Relaxed surfaces of Hf15Nd2N30Sc13 (C2/m)

Miller indices refer to the conventional cell with roughly a = 5.6 Å, b = 9.7 Å, c = 26.4 Å, beta = 94.0°. A slab's termination, or an adsorbate's site, needn't be the most stable one. Unless it was free, the lattice is the bulk crystal's, which may come from another functional.

A (001) slab (15 Hf, 30 N, 2 Nd and 13 Sc atoms), relaxed in r2SCAN with the first 36 atoms held:
60
Lattice="5.5619 0 0 2.781 4.8261 0 0 0 40.5594" pbc="T T F"
Sc 3.706 0 12.949
Sc 6.487 1.61 12.947
Sc 3.706 3.216 12.947
N 0.002 0 14.28
N 2.781 1.61 14.273
N 5.562 3.217 14.273
Hf 1.86 0 15.532
Hf 4.633 1.617 15.531
Hf 1.852 3.21 15.531
N 3.722 0 16.815
N 6.481 1.601 16.813
N 3.701 3.225 16.813
Hf 5.554 0 18.195
Sc 2.774 1.605 18.179
Sc 5.555 3.221 18.179
N 1.916 0 19.381
N 4.588 1.5 19.384
N 7.369 3.326 19.384
Hf 3.705 0 20.943
Nd 6.486 1.629 20.943
Nd 3.705 3.197 20.943
N 5.494 0 22.505
N 2.822 1.5 22.502
N 5.603 3.326 22.502
Hf 1.856 0 23.691
Sc 4.636 1.605 23.707
Sc 7.417 3.221 23.707
N 3.688 0 25.071
N 0.929 1.601 25.073
N 3.71 3.225 25.073
Hf 5.55 0 26.354
Hf 2.777 1.617 26.355
Hf 5.558 3.21 26.355
N 1.847 0 27.606
N 4.629 1.61 27.613
N 7.41 3.217 27.613
Sc 1.853 0 7.822
Sc 4.635 1.61 7.822
Sc 1.854 3.216 7.822
N 3.707 0 9.087
N 6.488 1.609 9.085
N 3.707 3.218 9.085
Hf 5.561 0 10.341
Hf 2.78 1.608 10.34
Hf 5.561 3.218 10.34
N 1.853 0 11.647
N 4.634 1.609 11.647
N 7.415 3.217 11.647
Sc 3.697 0 29.133
Sc 6.479 1.608 29.134
Sc 3.698 3.218 29.134
N 5.552 0 30.171
N 2.772 1.609 30.171
N 5.553 3.217 30.171
Hf 1.841 0 31.836
Hf 4.622 1.609 31.836
Hf 7.403 3.217 31.836
N 3.696 0 32.592
N 6.478 1.609 32.592
N 3.697 3.217 32.592

A (001) slab (15 Hf, 30 N, 2 Nd and 13 Sc atoms), relaxed in r2SCAN with the first 36 atoms held:
60
Lattice="5.5619 0 0 2.781 4.8261 0 0 0 40.558" pbc="T T F"
N 3.706 0 12.946
N 6.488 1.609 12.946
N 3.707 3.217 12.946
Hf 0 0 14.213
Hf 2.781 1.609 14.212
Hf 5.562 3.217 14.212
N 1.853 0 15.478
N 4.635 1.609 15.478
N 1.854 3.217 15.478
Sc 3.706 0 16.808
Sc 6.487 1.61 16.806
Sc 3.706 3.216 16.806
N 0.002 0 18.139
N 2.781 1.61 18.132
N 5.562 3.217 18.132
Hf 1.86 0 19.391
Hf 4.633 1.617 19.39
Hf 1.852 3.21 19.39
N 3.722 0 20.674
N 6.481 1.601 20.672
N 3.701 3.225 20.672
Sc 2.774 1.605 22.038
Sc 5.555 3.221 22.038
Hf 5.554 0 22.054
N 1.916 0 23.24
N 4.588 1.5 23.243
N 7.369 3.326 23.243
Hf 3.705 0 24.802
Nd 6.486 1.629 24.802
Nd 3.705 3.197 24.802
N 5.494 0 26.364
N 2.822 1.5 26.361
N 5.603 3.326 26.361
Hf 1.856 0 27.55
Sc 4.636 1.605 27.566
Sc 7.417 3.221 27.566
N 1.855 0 7.968
N 4.636 1.609 7.968
N 1.855 3.217 7.968
Hf 3.711 0 8.724
Hf 0.93 1.609 8.724
Hf 3.711 3.217 8.724
N 0 0 10.388
N 2.781 1.609 10.387
N 5.562 3.217 10.387
Sc 1.855 0 11.425
Sc 4.636 1.609 11.425
Sc 1.855 3.218 11.425
N 3.686 0 28.906
N 0.928 1.599 28.905
N 3.709 3.227 28.905
Hf 5.55 0 30.224
Hf 2.778 1.615 30.224
Hf 5.559 3.211 30.224
N 1.848 0 31.464
N 4.63 1.609 31.47
N 7.411 3.217 31.47
Sc 3.7 0 32.734
Sc 6.484 1.607 32.735
Sc 3.703 3.219 32.735

A (001) slab (30 Hf, 60 N, 4 Nd and 26 Sc atoms), relaxed in r2SCAN with the first 78 atoms held:
120
Lattice="5.57 0 0 0.0162 9.6382 0 0 0 41.888" pbc="T T F"
Sc 3.713 0.001 12.949
Sc 0.93 1.608 12.949
Sc 3.718 3.214 12.949
Sc 0.936 4.82 12.949
Sc 3.723 6.427 12.949
Sc 0.941 8.033 12.949
N 1.856 0.001 14.276
N 4.644 1.608 14.276
N 1.861 3.214 14.276
N 4.649 4.82 14.276
N 1.867 6.427 14.276
N 4.654 8.033 14.276
Hf 0 0 15.543
Hf 2.788 1.606 15.542
Hf 0.006 3.212 15.542
Hf 2.793 4.819 15.543
Hf 0.011 6.425 15.542
Hf 2.799 8.031 15.542
N 3.713 0 16.808
N 0.931 1.607 16.808
N 3.718 3.213 16.808
N 0.936 4.819 16.808
N 3.724 6.426 16.808
N 0.941 8.032 16.808
Sc 1.857 0.002 18.136
Sc 4.644 1.608 18.138
Sc 1.86 3.214 18.136
Sc 4.65 4.821 18.136
Sc 1.867 6.427 18.138
Sc 4.653 8.033 18.136
N 2.787 1.606 19.462
N 0.006 3.213 19.462
N 2.794 4.818 19.469
N 5.58 6.425 19.462
N 2.799 8.032 19.462
N 0.017 9.637 19.469
Hf 0.937 1.612 20.72
Hf 3.722 3.207 20.721
Hf 0.929 4.817 20.72
Hf 3.73 6.431 20.72
Hf 0.945 8.026 20.721
Hf 3.722 9.636 20.72
N 1.847 0.003 22.002
N 4.651 1.594 22.004
N 1.865 3.223 22.002
N 4.64 4.822 22.002
N 1.874 6.413 22.004
N 4.658 8.042 22.002
Hf 5.566 0.006 23.384
Sc 2.788 1.614 23.368
Sc 5.569 3.217 23.368
Hf 2.789 4.826 23.384
Sc 0.011 6.433 23.368
Sc 2.792 8.036 23.368
N 3.784 0.095 24.573
N 0.813 1.593 24.573
N 3.75 3.159 24.57
N 1.007 4.914 24.573
N 3.606 6.412 24.573
N 0.973 7.978 24.57
Nd 1.873 0.013 26.132
Hf 4.643 1.609 26.132
Nd 1.843 3.205 26.132
Nd 4.666 4.832 26.132
Hf 1.866 6.428 26.132
Nd 4.636 8.024 26.132
N 5.536 0.059 27.694
N 2.903 1.625 27.691
N 5.502 3.122 27.691
N 2.759 4.878 27.694
N 0.126 6.444 27.691
N 2.725 7.942 27.691
Sc 3.717 0.001 28.896
Sc 0.928 1.604 28.896
Hf 3.72 3.211 28.88
Sc 0.94 4.82 28.896
Sc 3.721 6.423 28.896
Hf 0.943 8.03 28.88
Sc 2.923 8.035 7.92
Sc 0.018 0.017 7.954
Sc 0.029 6.411 7.954
N 3.791 6.501 9.117
N 0.995 8.033 9.076
N 3.795 9.566 9.117
N 0.849 1.476 9.183
N 0.855 4.951 9.184
N 3.679 3.214 9.33
Hf 1.795 3.213 10.086
Hf 4.574 1.652 10.298
Hf 4.58 4.775 10.297
Hf 1.885 0.006 10.369
Hf 1.897 6.422 10.369
Hf 4.714 8.033 10.445
N 2.764 1.609 11.634
N 5.567 3.214 11.607
N 2.771 4.819 11.635
N 0.007 0.005 11.676
N 0.018 6.423 11.677
N 2.812 8.032 11.67
N 4.648 1.633 30.248
N 1.867 3.211 30.21
N 4.629 4.813 30.219
N 1.852 6.444 30.213
N 4.689 8.037 30.254
N 1.87 9.624 30.28
Hf 5.548 3.212 31.531
Hf 2.723 4.829 31.456
Hf 5.546 6.424 31.532
Hf 2.853 1.562 31.594
Hf 2.874 8.075 31.596
Hf 0.086 9.635 31.807
N 3.753 0.001 32.557
N 1.012 1.736 32.703
N 1.021 7.907 32.705
N 3.651 3.285 32.764
N 0.878 4.821 32.813
N 3.657 6.355 32.772
Sc 1.844 3.202 33.939
Sc 1.846 6.442 33.941
Sc 4.521 4.817 33.976
